Relaxed point defects in In2SnS (I-42d)

Each is one defect in a periodic cell, named by the atoms that it adds and removes. Nearby atoms may have rearranged, and its site needn't be the most stable one. Unless it was free, the lattice is the bulk crystal's, which may come from another functional.

One In vacancy (In23S12Sn12), relaxed in r2SCAN+rVV10:
47
Lattice="3.0988 -9.2963 -6.3636 3.0988 9.2963 -6.3636 12.3951 24.7901 0" pbc="T T T"
Sn 6.443 0.764 -12.119
In 10.685 10.795 -11.164
In 17.017 23.509 -11.213
Sn 6.215 2.637 -9.904
S 9.27 6.128 -9.644
S 9.348 12.47 -9.593
S 15.478 18.628 -9.631
Sn 12.587 15.494 -9.473
S 15.383 24.742 -9.502
In 7.823 4.443 -8.278
In 4.637 -4.702 -8.062
In 4.636 1.364 -7.984
In 7.73 11.09 -8.044
In 10.913 13.881 -7.951
In 10.764 19.878 -8.015
In 13.834 23.289 -7.95
In 10.731 7.62 -7.945
In 14.074 17.183 -7.826
In 5.137 8.273 -7.193
S 6.082 12.389 -6.56
Sn 3.152 3.113 -6.401
Sn 9.203 9.369 -6.387
S 12.513 12.478 -6.372
S 12.289 18.53 -6.355
Sn 15.368 21.561 -6.388
S 12.331 24.786 -6.38
S 6.128 -0.093 -6.325
S 6.36 6.162 -6.33
Sn 9.249 15.375 -6.313
In 10.981 10.911 -4.856
In 7.498 13.747 -4.911
In 4.619 -1.656 -4.794
In 4.789 4.721 -4.807
In 10.972 23.146 -4.77
In 13.806 26.367 -4.823
In 10.85 17.013 -4.737
In 13.746 20.029 -4.689
In 7.732 7.771 -4.597
Sn 3.055 6.274 -3.289
Sn 3.07 0.041 -3.202
Sn 9.203 12.326 -3.214
S 12.444 21.716 -3.192
S 6.14 9.173 -3.108
Sn 9.234 18.605 -3.124
In 10.916 20.289 -1.662
In 4.644 7.77 -1.574
Sn 6.19 12.322 -0.027

Ge in place of one In atom (GeIn23S12Sn12, charge -1), relaxed in r2SCAN+rVV10:
48
Lattice="3.0988 -9.2963 -6.3636 3.0988 9.2963 -6.3636 9.2963 -3.0988 6.3636" pbc="T T T"
Sn 6.185 -3.015 -9.698
S 9.254 -0.284 -9.318
In 4.487 -4.572 -8.212
In 4.733 1.421 -8.049
In 7.674 -1.661 -7.801
S 6.081 -5.89 -6.652
Sn 3.194 3.081 -6.428
S 12.412 -0.076 -6.311
S 6.199 -0.027 -6.326
Sn 9.311 -3.195 -6.214
Sn 3.383 -8.901 -6.085
Ge 5.513 -7.702 -4.752
In 7.527 -4.73 -4.777
In 13.93 -4.399 -4.833
In 4.654 -1.516 -4.796
In 7.655 1.571 -4.77
In 4.786 4.689 -4.825
In 10.897 -1.512 -4.71
Sn 3.332 -6.55 -3.472
Sn 9.154 -6.331 -3.185
S 6.119 -3.096 -3.236
S 12.323 -3.098 -3.172
S 6.198 3.165 -3.191
Sn 3.014 -0.005 -3.143
Sn 9.237 0.023 -3.101
In 4.566 -4.658 -1.727
In 4.499 1.82 -1.661
In 10.989 -10.741 -1.551
In 10.654 -4.544 -1.636
In 7.566 -1.595 -1.57
In 10.901 1.664 -1.595
In 7.771 4.592 -1.565
In 7.686 -8.038 -1.529
In 1.488 -1.58 -1.401
Sn 6.202 -6.196 -0.054
Sn 12.3 -6.14 -0.071
S 3.2 -3.107 -0.009
S 9.2 -3.042 -0.035
Sn 6.027 0.144 -0.021
S 9.41 3.197 0.007
In 10.766 -1.558 1.513
In 7.834 1.651 1.473
In 10.878 -7.852 1.596
In 7.898 -4.728 1.59
In 4.619 -1.558 1.697
S 9.238 0.042 3
S 9.4 -6.227 3.198
Sn 6.338 -3.129 3.233

Ge in place of one In atom (GeIn23S12Sn12, atomic moments summing to 0.6 μB), relaxed in r2SCAN+rVV10:
48
Lattice="3.0988 -9.2963 -6.3636 3.0988 9.2963 -6.3636 9.2963 -3.0988 6.3636" pbc="T T T"
Sn 6.211 -3.088 -9.601
S 9.223 -0.098 -9.486
In 4.57 -4.687 -8.064
In 4.679 1.39 -7.987
In 7.724 -1.534 -7.893
S 6.109 -6.092 -6.484
S 12.395 -0.009 -6.351
Sn 3.153 3.102 -6.414
Sn 9.305 -3.147 -6.305
S 6.207 -0.021 -6.343
Sn 3.215 -9.103 -6.202
Ge 5.035 -7.721 -4.765
In 7.581 -4.691 -4.785
In 13.875 -4.557 -4.754
In 4.714 -1.535 -4.778
In 10.92 -1.52 -4.762
In 7.65 1.559 -4.765
In 4.782 4.666 -4.816
Sn 3.18 -6.384 -3.326
Sn 9.233 -6.26 -3.199
S 6.156 -3.107 -3.214
S 12.344 -3.102 -3.185
Sn 3.06 -0.002 -3.175
S 6.196 3.134 -3.192
Sn 9.269 0.003 -3.147
In 4.611 -4.619 -1.669
In 10.912 -10.706 -1.565
In 7.696 -7.914 -1.58
In 10.748 -4.549 -1.618
In 7.665 -1.641 -1.586
In 4.586 1.718 -1.633
In 10.876 1.663 -1.616
In 7.763 4.557 -1.581
In 1.529 -1.59 -1.488
Sn 6.198 -6.184 -0.01
Sn 12.366 -6.153 -0.044
S 3.153 -3.105 -0.021
S 9.262 -3.069 -0.023
Sn 6.134 0.067 -0.022
S 9.37 3.149 -0.003
In 10.766 -1.543 1.544
In 7.853 1.604 1.52
In 10.8 -7.766 1.578
In 7.877 -4.661 1.591
In 4.582 -1.544 1.629
S 9.274 0.027 3.089
S 9.351 -6.182 3.203
Sn 6.266 -3.099 3.22

Ge in place of one In atom (GeIn63S32Sn32, charge +1), relaxed in r2SCAN+rVV10:
128
Lattice="12.3951 12.3951 0 -12.3951 12.3951 0 0 12.3951 12.7272" pbc="T T T"
S -3.103 9.283 0.001
S 3.094 9.287 0.004
Sn -12.389 12.439 0.05
Sn 0.004 12.396 0.007
Sn 6.196 12.392 0.003
S -3.099 15.49 0.004
S 3.097 15.483 0.007
S 9.281 15.491 0.013
Sn -6.226 18.557 0.012
Sn 0.003 18.593 0.006
Sn 6.194 18.602 0.013
S -3.086 21.687 0.025
S -9.448 15.339 0.158
In -1.638 4.649 1.55
In -4.545 7.751 1.606
In 1.657 7.762 1.608
In -1.664 10.847 1.586
In 4.536 10.842 1.593
In -7.878 10.873 1.554
Ge -10.816 13.922 1.596
In -4.53 13.949 1.597
In 1.656 13.942 1.601
In 7.84 13.934 1.604
In -7.905 17.006 1.611
In -1.655 17.043 1.596
In 4.542 17.036 1.593
In -4.554 20.124 1.598
In 1.67 20.124 1.594
In -1.64 23.218 1.65
S -9.435 12.512 3.021
Sn 0.012 27.823 3.138
Sn -6.23 9.332 3.18
Sn -0.02 9.302 3.188
Sn 6.177 9.284 3.183
S -3.103 12.389 3.185
S 3.098 12.384 3.188
Sn -6.2 15.495 3.176
Sn -0.007 15.494 3.186
Sn 6.187 15.491 3.193
S -9.311 18.579 3.191
S -3.103 18.578 3.191
S 3.104 18.579 3.189
S 9.312 18.564 3.179
Sn 0.016 21.655 3.209
S -3.108 24.764 3.194
In -1.554 7.635 4.778
In 1.544 10.95 4.772
In -4.657 10.962 4.782
In -1.553 13.838 4.775
In 4.642 13.83 4.781
In -7.773 13.867 4.765
In -10.828 17.108 4.754
In -4.654 17.143 4.781
In 1.547 17.143 4.775
In 7.746 17.142 4.775
In -7.757 20.027 4.786
In -1.563 20.021 4.794
In 4.65 20.036 4.769
In -4.667 23.322 4.784
In 1.544 23.371 4.756
In -1.551 26.189 4.769
S 0.003 30.95 6.333
Sn -3.098 9.302 6.368
Sn 3.091 9.297 6.368
S -6.2 12.406 6.374
S -0.006 12.386 6.365
Sn -3.099 15.489 6.369
Sn 3.107 15.501 6.368
S -6.206 18.578 6.369
S -0.002 18.579 6.371
S 6.192 18.585 6.364
Sn -3.101 21.688 6.376
Sn 3.116 21.708 6.361
S -6.203 24.774 6.371
S -0.008 24.769 6.367
Sn -3.068 27.896 6.353
Sn 3.082 27.875 6.397
In 1.427 13.954 7.937
In -4.745 26.332 7.941
In -1.433 10.838 7.967
In -4.743 13.939 7.973
In -7.64 17.04 7.964
In -1.45 17.042 7.957
In 4.759 17.038 7.967
In -10.961 20.136 7.955
In -4.762 20.133 7.956
In 1.442 20.136 7.957
In 7.637 20.141 7.953
In -7.638 23.229 7.96
In -1.445 23.226 7.968
In 4.767 23.248 7.965
In 1.422 26.321 7.975
In -1.434 29.441 7.966
Sn 3.078 12.403 9.52
Sn -3.112 18.585 9.547
S -6.197 21.681 9.55
Sn -3.099 24.795 9.546
S -6.196 27.868 9.543
S 6.195 27.879 9.55
Sn 3.082 30.983 9.549
S -0.009 15.484 9.552
Sn 3.091 18.574 9.569
Sn 9.287 18.596 9.552
S 0 21.676 9.551
S 6.198 21.678 9.557
Sn 3.092 24.783 9.553
Sn 9.314 24.78 9.573
S -0.003 27.879 9.557
S 0.012 34.1 9.588
In -4.665 16.943 11.142
In -7.749 20.242 11.131
In -1.562 20.244 11.128
In 4.646 20.244 11.146
In -4.639 23.126 11.128
In 1.543 23.131 11.144
In -7.759 26.406 11.14
In -1.551 26.441 11.146
In 4.643 26.442 11.139
In -4.655 29.324 11.138
In 1.548 29.325 11.147
In -1.55 32.641 11.147
In -1.556 14.084 11.157
In 1.53 16.899 11.169
In 7.749 23.127 11.153
In -10.822 23.164 11.163
Sn 0.019 18.62 12.724
Sn -6.169 24.796 12.725
S 3.092 34.077 12.724

Ge in place of one In atom (GeIn23S12Sn12, charge +1), relaxed in HSE06:
48
Lattice="3.0988 -9.2963 -6.3636 3.0988 9.2963 -6.3636 9.2963 -3.0988 6.3636" pbc="T T T"
Sn 6.215 0.035 -12.665
Sn 6.229 3.018 -9.59
Sn 6.229 -3.18 -9.494
In 7.737 -1.41 -7.985
In 4.648 1.391 -7.97
In 4.617 -4.808 -7.9
Sn 3.104 -3.069 -6.368
Sn 9.27 -3.1 -6.384
S 6.203 -0.002 -6.364
Sn 3.136 3.117 -6.405
Sn 9.288 3.104 -6.316
S 6.063 -6.339 -6.201
Ge 4.692 -7.757 -4.787
In 7.599 -4.659 -4.767
In 4.755 -1.534 -4.772
In 10.935 -1.545 -4.794
In 4.783 4.634 -4.788
In 13.874 -4.678 -4.678
In 7.632 1.536 -4.744
S 6.056 -9.167 -3.365
Sn 9.298 -6.194 -3.205
S 6.182 -3.086 -3.182
S 12.376 -3.107 -3.195
Sn 3.077 0.01 -3.205
Sn 9.309 -0.003 -3.174
S 6.194 3.098 -3.174
In 10.854 -10.703 -1.578
In 7.701 -7.803 -1.617
In 4.682 -4.58 -1.616
In 10.825 -4.542 -1.599
In 7.75 -1.657 -1.595
In 1.578 -1.632 -1.565
In 4.635 1.618 -1.591
In 10.859 1.671 -1.606
In 7.745 4.543 -1.588
S 9.281 -9.278 -0.02
S 3.127 -3.119 -0.027
S 9.303 -3.093 -0.008
Sn 6.239 0.028 -0.002
S 9.348 3.139 0.001
In 10.756 -1.53 1.548
In 10.762 -7.757 1.555
In 7.874 -4.631 1.603
In 4.555 -1.522 1.557
In 7.888 1.591 1.573
S 9.331 -6.177 3.2
Sn 6.202 -3.081 3.2
S 9.299 0.008 3.164

Ge in place of one In atom (GeIn23S12Sn12, charge -1), relaxed in HSE06:
48
Lattice="3.0988 -9.2963 -6.3636 3.0988 9.2963 -6.3636 9.2963 -3.0988 6.3636" pbc="T T T"
Sn 6.185 -3.017 -9.693
S 9.269 -0.275 -9.317
In 4.502 -4.579 -8.2
In 4.732 1.425 -8.046
In 7.684 -1.648 -7.814
S 6.095 -5.9 -6.651
Sn 3.187 3.084 -6.423
S 12.41 -0.068 -6.313
S 6.202 -0.027 -6.328
Sn 9.303 -3.194 -6.218
Sn 3.367 -8.917 -6.098
Ge 5.482 -7.709 -4.758
In 7.525 -4.731 -4.775
In 13.924 -4.408 -4.83
In 4.662 -1.519 -4.799
In 7.655 1.575 -4.77
In 4.783 4.693 -4.824
In 10.9 -1.515 -4.718
Sn 3.327 -6.537 -3.462
Sn 9.153 -6.331 -3.193
S 6.12 -3.094 -3.23
S 12.327 -3.093 -3.172
Sn 3.026 -0.003 -3.152
S 6.194 3.166 -3.19
Sn 9.243 0.02 -3.11
In 4.576 -4.661 -1.715
In 4.507 1.812 -1.653
In 10.982 -10.745 -1.553
In 10.661 -4.548 -1.637
In 7.577 -1.593 -1.573
In 10.898 1.665 -1.597
In 7.769 4.593 -1.564
In 7.692 -8.03 -1.536
In 1.5 -1.573 -1.411
Sn 6.206 -6.2 -0.052
Sn 12.302 -6.146 -0.07
S 3.193 -3.11 -0.01
S 9.205 -3.049 -0.035
Sn 6.028 0.14 -0.018
S 9.401 3.188 0.009
In 10.758 -1.553 1.518
In 7.83 1.646 1.48
In 10.873 -7.849 1.601
In 7.892 -4.724 1.592
In 4.612 -1.552 1.692
S 9.242 0.048 3.013
S 9.394 -6.219 3.202
Sn 6.326 -3.129 3.225

P in place of one S atom (In64PS31Sn32, charge -1), relaxed in r2SCAN+rVV10:
128
Lattice="12.3951 12.3951 0 -12.3951 12.3951 0 0 12.3951 12.7272" pbc="T T T"
Sn -6.193 6.203 0
Sn 6.2 6.201 0
Sn -6.199 12.395 0.003
Sn 6.208 12.408 0.009
S -9.304 15.487 0.009
S 9.298 15.487 0.003
S -3.095 21.683 0.006
S 3.096 21.686 0.003
Sn 0.002 24.796 0.034
In -1.645 4.655 1.587
In 1.66 7.748 1.587
In -4.539 7.756 1.588
In 4.545 10.845 1.584
In -7.863 10.857 1.596
In -1.645 10.853 1.575
In -4.543 13.946 1.589
In 1.646 13.938 1.581
In 7.867 13.939 1.607
In -10.755 13.966 1.634
In -7.85 17.042 1.589
In -1.657 17.042 1.58
In 4.545 17.037 1.582
In -4.545 20.143 1.595
In 1.649 20.138 1.595
In -1.637 23.216 1.625
S -3.1 6.201 3.177
Sn -6.206 9.3 3.175
Sn -0.007 9.298 3.176
Sn 6.19 9.301 3.186
S -3.094 12.387 3.179
S 3.096 12.389 3.179
Sn -6.203 15.49 3.184
Sn -0.004 15.496 3.177
Sn 6.196 15.498 3.18
Sn 12.335 15.491 3.222
S -9.299 18.583 3.179
S -3.097 18.585 3.175
S 3.103 18.575 3.177
Sn 0.048 21.697 3.222
S -3.099 24.774 3.188
S 3.098 24.785 3.189
In -1.548 7.642 4.776
In 1.548 10.947 4.769
In -4.654 10.952 4.769
In -1.551 13.843 4.771
In 4.648 13.841 4.771
In -7.763 13.851 4.781
In -10.843 17.125 4.778
In -4.646 17.148 4.765
In 1.544 17.15 4.773
In 7.74 17.163 4.77
In -7.755 20.035 4.769
In 4.654 20.027 4.769
In -1.558 20.058 4.777
In -4.638 23.331 4.782
In 1.519 23.415 4.837
In -1.528 26.164 4.834
Sn 9.301 15.505 6.322
Sn 3.107 21.696 6.323
Sn -3.096 9.304 6.362
Sn 3.102 9.301 6.367
S -0.002 12.389 6.363
S 6.194 12.389 6.358
Sn -3.093 15.501 6.366
Sn 3.102 15.5 6.363
S -6.2 18.586 6.355
S -0.001 18.589 6.367
S 6.196 18.589 6.37
Sn -3.097 21.695 6.404
P -0.008 24.789 6.361
S 6.196 24.785 6.361
Sn 3.106 27.894 6.403
S -0.002 30.982 6.367
In -4.755 13.943 7.948
In 1.459 20.158 7.939
In -1.371 23.265 7.895
In -4.732 26.346 7.94
In 1.372 26.311 7.882
In -1.45 29.422 7.949
In -1.444 10.846 7.96
In 1.447 13.945 7.953
In -7.626 17.049 7.959
In -1.439 17.047 7.96
In 4.758 17.04 7.962
In -10.952 20.139 7.954
In -4.767 20.136 7.95
In 7.643 20.145 7.956
In -7.639 23.245 7.957
In 4.737 23.234 7.955
Sn -3.105 18.599 9.545
Sn 3.089 18.594 9.539
Sn 9.297 18.592 9.54
S -6.206 21.682 9.55
S 0.009 21.686 9.539
Sn -3.099 24.741 9.499
Sn 3.09 24.847 9.5
Sn 9.291 24.795 9.548
S -6.193 27.879 9.547
S -0.001 27.879 9.54
Sn 3.093 30.985 9.548
Sn 3.092 12.396 9.55
S -6.186 15.49 9.552
S 0.001 15.483 9.55
S 6.201 21.684 9.554
S 0.002 34.082 9.55
In -1.544 14.038 11.147
In -4.641 16.941 11.141
In 1.55 16.941 11.141
In -7.755 20.245 11.138
In 4.645 20.242 11.133
In -1.542 20.259 11.121
In -4.653 23.147 11.132
In 7.747 23.137 11.145
In 1.574 23.156 11.098
In -7.749 26.448 11.14
In -1.572 26.424 11.097
In 4.652 26.434 11.133
In -4.649 29.336 11.135
In 1.541 29.319 11.127
In -1.552 32.638 11.138
In -10.854 23.148 11.151
Sn -0.002 18.606 12.72
S -3.098 21.689 12.721
S 3.099 21.691 12.719
Sn 0.005 24.793 12.696
S -3.099 27.876 12.717
S 3.098 27.879 12.724
Sn 0.011 30.985 12.721

P in place of one S atom (In64PS31Sn32, charge +1), relaxed in r2SCAN+rVV10:
128
Lattice="12.3951 12.3951 0 -12.3951 12.3951 0 0 12.3951 12.7272" pbc="T T T"
S -3.089 3.102 0.011
Sn -6.194 6.21 0.005
Sn 0.025 6.22 0.001
S -3.11 9.293 0.011
Sn -6.211 12.402 0.013
Sn 6.202 12.39 0.014
Sn -0.012 18.605 0.002
S -3.094 21.687 0.003
S 3.089 21.684 0.002
Sn 0.012 24.798 0.034
In -1.638 4.666 1.591
In -4.545 7.754 1.605
In 1.676 7.762 1.598
In -1.651 10.844 1.585
In -7.886 10.855 1.599
In 4.528 10.855 1.601
In -4.543 13.94 1.602
In 1.65 13.946 1.589
In -10.747 13.973 1.631
In 7.863 13.965 1.603
In -7.869 17.043 1.584
In -1.664 17.033 1.58
In 4.538 17.045 1.587
In -4.537 20.148 1.588
In 1.658 20.135 1.593
In -1.642 23.226 1.62
S -3.095 6.196 3.181
Sn -0.002 9.301 3.189
Sn 6.202 9.31 3.184
S -3.093 12.386 3.179
S 3.089 12.393 3.189
Sn -6.218 15.497 3.181
Sn -0.013 15.495 3.181
Sn 6.179 15.497 3.185
Sn 12.365 15.513 3.234
S -9.291 18.589 3.191
S -3.106 18.583 3.17
S 3.096 18.579 3.182
Sn 0.037 21.683 3.223
Sn 6.172 21.703 3.182
S -3.088 24.788 3.175
S 3.078 24.779 3.209
In -1.545 7.634 4.783
In -4.65 10.951 4.765
In 1.547 10.956 4.784
In -7.764 13.842 4.78
In -1.552 13.836 4.776
In 4.646 13.833 4.783
In -4.648 17.145 4.764
In 1.541 17.146 4.772
In -10.838 17.163 4.805
In 7.737 17.163 4.763
In -7.747 20.046 4.77
In -1.564 20.025 4.779
In 4.653 20.014 4.774
In -4.621 23.357 4.771
In 1.476 23.446 4.837
In -1.493 26.162 4.829
Sn 9.303 15.495 6.315
S -6.191 18.596 6.346
Sn 3.072 21.685 6.315
Sn -3.094 9.305 6.364
S -6.195 12.394 6.351
S -0.003 12.392 6.371
Sn -3.095 15.501 6.364
Sn 3.101 15.502 6.366
S -0.01 18.575 6.372
S 6.197 18.584 6.369
Sn -9.288 21.701 6.374
Sn -3.088 21.705 6.389
S -6.194 24.779 6.355
P 0.006 24.803 6.419
Sn 3.12 27.897 6.412
S -0.006 30.989 6.393
In -4.753 13.942 7.947
In -4.764 20.144 7.942
In 1.421 20.149 7.944
In -1.38 23.259 7.92
In 4.734 23.257 7.931
In -4.732 26.334 7.943
In 1.37 26.364 7.927
In -1.438 10.847 7.961
In 1.443 13.946 7.956
In -1.446 17.035 7.972
In 4.768 17.035 7.963
In -7.612 17.082 7.959
In 7.629 20.147 7.952
In -10.955 20.15 7.965
In -7.63 23.251 7.96
In -1.457 29.414 7.952
S -6.181 15.503 9.54
Sn -3.1 18.616 9.545
Sn 3.101 18.607 9.538
Sn 9.275 18.593 9.54
S -6.205 21.68 9.543
S -0.005 21.681 9.548
S 6.175 21.698 9.527
Sn -3.116 24.732 9.523
Sn 3.105 24.847 9.524
Sn 9.288 24.791 9.549
S -6.186 27.877 9.543
Sn 3.092 12.398 9.552
S -0.004 15.476 9.557
S -0.015 27.889 9.566
Sn 3.086 30.988 9.557
S 0.001 34.088 9.554
In 1.542 16.937 11.129
In -4.637 16.951 11.143
In -7.749 20.253 11.138
In -1.55 20.259 11.148
In 4.647 20.269 11.132
In 7.742 23.13 11.134
In 1.556 23.152 11.104
In -1.582 26.419 11.112
In -7.747 26.453 11.134
In 4.681 26.482 11.141
In -4.649 29.318 11.14
In 1.535 29.333 11.146
In -1.558 32.645 11.125
In -1.55 14.039 11.154
In -10.853 23.144 11.15
In -4.673 23.128 11.151
S 3.088 15.494 12.72
Sn 6.194 18.599 12.723
S 3.107 21.707 12.719
Sn 0.005 24.795 12.712
S -3.109 27.869 12.726
S 3.098 27.881 12.722

P in place of one S atom (In64PS31Sn32, atomic moments summing to 0.6 μB), relaxed in r2SCAN+rVV10:
128
Lattice="12.3951 12.3951 0 -12.3951 12.3951 0 0 12.3951 12.7272" pbc="T T T"
S 3.086 3.098 0.004
Sn -6.196 6.206 0.005
Sn 0.008 6.217 0
Sn 6.195 6.201 0.003
S -3.109 9.295 0.004
Sn -6.211 12.399 0.015
Sn 6.202 12.389 0.017
S 9.299 15.489 0.011
Sn -0.002 18.598 0.005
S -3.091 21.686 0.017
S 3.092 21.686 0.006
Sn 0.005 24.795 0.042
In -1.647 4.662 1.591
In -4.547 7.756 1.598
In 1.663 7.754 1.597
In -1.65 10.849 1.581
In 4.531 10.845 1.599
In -7.881 10.861 1.605
In -4.546 13.945 1.596
In 1.649 13.943 1.589
In -10.76 13.976 1.637
In 7.861 13.951 1.609
In -7.861 17.042 1.592
In -1.662 17.038 1.585
In 4.542 17.038 1.587
In -4.545 20.146 1.596
In 1.659 20.134 1.596
In -1.635 23.222 1.636
S -3.101 6.203 3.18
Sn -0.008 9.302 3.184
Sn 6.193 9.304 3.189
S -3.096 12.387 3.18
S 3.091 12.392 3.187
Sn -6.21 15.493 3.185
Sn -0.01 15.494 3.182
Sn 6.185 15.495 3.187
Sn 12.341 15.505 3.234
S -9.299 18.584 3.189
S -3.106 18.584 3.176
S 3.1 18.575 3.183
Sn 0.05 21.678 3.232
Sn 6.174 21.699 3.181
S -3.097 24.778 3.19
S 3.079 24.784 3.208
In -1.547 7.64 4.782
In -4.652 10.949 4.766
In 1.547 10.95 4.779
In -7.763 13.849 4.783
In -1.553 13.838 4.776
In 4.644 13.837 4.782
In -10.843 17.142 4.796
In -4.65 17.145 4.77
In 1.541 17.146 4.774
In 7.739 17.162 4.766
In -7.755 20.041 4.773
In -1.568 20.039 4.784
In 4.655 20.015 4.776
In -4.635 23.339 4.783
In 1.487 23.441 4.846
In -1.512 26.162 4.84
Sn 9.303 15.505 6.324
Sn 3.077 21.682 6.323
Sn -3.096 9.306 6.366
S -6.197 12.391 6.356
S -0.003 12.39 6.369
Sn -3.097 15.498 6.368
Sn 3.097 15.502 6.368
S -6.199 18.59 6.353
S -0.01 18.577 6.374
S 6.198 18.585 6.374
Sn -9.291 21.701 6.374
Sn -3.099 21.693 6.401
S -6.198 24.783 6.36
P -0.002 24.797 6.409
Sn 3.112 27.892 6.411
S -0.002 30.989 6.384
In 1.428 20.146 7.949
In 4.739 23.247 7.94
In -1.388 23.257 7.913
In -4.733 26.344 7.944
In 1.375 26.345 7.92
In -1.441 10.847 7.964
In -4.755 13.94 7.951
In 1.442 13.944 7.958
In -1.447 17.036 7.971
In 4.76 17.037 7.966
In -7.626 17.068 7.961
In -10.951 20.149 7.965
In -4.771 20.137 7.953
In 7.639 20.145 7.957
In -7.638 23.251 7.963
In -1.453 29.425 7.956
S -6.188 15.496 9.545
Sn -3.108 18.602 9.549
Sn 3.095 18.602 9.545
Sn 9.287 18.595 9.547
S -0.005 21.681 9.547
S 6.183 21.69 9.537
Sn -3.111 24.74 9.514
Sn 3.097 24.834 9.521
S -6.193 27.88 9.55
Sn 3.089 12.398 9.556
S -0.006 15.476 9.559
S -6.209 21.682 9.551
Sn 9.287 24.79 9.553
S -0.009 27.889 9.561
Sn 3.089 30.988 9.556
S -0.001 34.087 9.557
In -4.644 16.941 11.147
In 1.54 16.939 11.138
In -7.754 20.25 11.142
In -1.554 20.255 11.138
In 4.648 20.256 11.138
In -4.669 23.143 11.146
In 1.558 23.146 11.107
In 7.745 23.128 11.143
In -1.578 26.42 11.108
In -7.752 26.45 11.142
In 4.673 26.458 11.14
In -4.651 29.33 11.142
In 1.539 29.332 11.143
In -1.554 32.644 11.139
In -1.551 14.034 11.156
In -10.856 23.148 11.156
S 3.101 21.696 12.722
Sn 0.005 24.795 12.708
S -3.103 27.874 12.725
S 3.1 27.876 12.721

One interstitial H atom (HIn24S12Sn12, charge +1), loosely relaxed in r2SCAN+rVV10:
49
Lattice="3.0988 -9.2963 -6.3636 3.0988 9.2963 -6.3636 9.2963 -3.0988 6.3636" pbc="T T T"
Sn 6.196 -3.23 -9.588
Sn 6.164 3.08 -9.523
In 7.709 -1.477 -8.097
In 4.652 1.37 -7.953
In 4.63 -4.782 -7.92
H 9.62 -4.498 -7.068
S 6.237 -6.178 -6.353
S 6.229 -0.068 -6.41
Sn 9.298 3.088 -6.356
S 6.183 6.172 -6.364
Sn 3.111 -3.104 -6.336
Sn 9.186 -2.93 -6.231
In 4.75 -7.688 -4.783
In 13.886 -4.714 -4.798
In 4.758 -1.533 -4.772
In 7.689 1.443 -4.827
In 4.777 4.567 -4.822
In 7.596 -4.633 -4.679
In 11.115 -1.583 -4.746
S 6.173 -9.269 -3.202
Sn 9.304 -6.198 -3.171
S 12.435 -3.185 -3.192
Sn 9.313 -0.116 -3.205
Sn 3.094 -0.013 -3.17
S 6.211 2.992 -3.243
S 12.353 3.103 -3.178
S 6.146 -3.096 -3.139
In 7.94 4.316 -1.804
In 7.745 -7.857 -1.589
In 4.624 -4.576 -1.576
In 10.838 -4.568 -1.554
In 1.54 -1.68 -1.599
In 7.747 -1.705 -1.557
In 4.646 1.625 -1.574
In 10.87 1.572 -1.63
In 10.884 -10.748 -1.534
S 9.326 -9.288 0.002
S 9.288 -3.129 0.042
Sn 12.388 -0.078 -0.015
Sn 0.04 -0.016 0.024
Sn 6.208 -0.02 0.002
S 9.319 3.029 -0.022
In 10.737 -7.73 1.621
In 7.801 -4.635 1.618
In 10.72 -1.567 1.622
In 4.473 -1.531 1.552
In 7.833 1.534 1.603
Sn 6.171 -2.992 3.182
S 9.271 -0.01 3.192

One interstitial H atom (HIn24S12Sn12, charge -1), loosely relaxed in r2SCAN+rVV10:
49
Lattice="3.0988 -9.2963 -6.3636 3.0988 9.2963 -6.3636 9.2963 -3.0988 6.3636" pbc="T T T"
Sn 6.184 -3.201 -9.572
In 7.712 -1.446 -8.069
In 4.573 1.476 -8.118
In 4.606 -4.723 -7.857
S 6.206 0.096 -6.664
Sn 9.24 -3.038 -6.373
Sn 3.103 3.032 -6.352
S 6.186 6.159 -6.375
S 6.235 -6.19 -6.334
Sn 15.46 -3.09 -6.345
Sn 3.329 -2.862 -6.197
Sn 9.16 2.964 -6.211
In 11.005 -1.517 -4.853
In 4.758 -7.73 -4.797
In 13.847 -4.692 -4.76
In 4.775 4.579 -4.788
In 7.682 -4.65 -4.717
In 5.033 -1.266 -4.562
In 7.541 1.277 -4.638
H 6.303 -0.218 -3.824
Sn 3.062 -6.165 -3.272
S 12.35 -3.14 -3.252
S 6.199 -9.29 -3.238
Sn 2.913 -0.06 -3.204
S 6.179 3.04 -3.156
S 12.357 3.098 -3.201
Sn 9.255 6.17 -3.173
Sn 9.31 -6.206 -3.102
S 6.188 -3.23 -3.076
Sn 9.458 -0.036 -3.123
In 7.767 -1.701 -1.658
In 4.537 1.591 -1.661
In 10.832 -10.746 -1.625
In 7.673 4.541 -1.57
In 7.672 -7.823 -1.549
In 4.63 -4.679 -1.543
In 10.909 -4.571 -1.523
In 1.464 -1.711 -1.544
In 10.9 1.684 -1.52
Sn 6.19 -0.013 -0.108
S 9.359 -9.228 -0.036
S 9.259 -3.142 0.001
S 9.267 3.103 -0.002
In 10.819 -7.606 1.517
In 4.573 -1.557 1.541
In 7.783 -4.672 1.56
In 10.637 -1.53 1.603
In 7.761 1.554 1.559
S 9.237 0.056 3.183
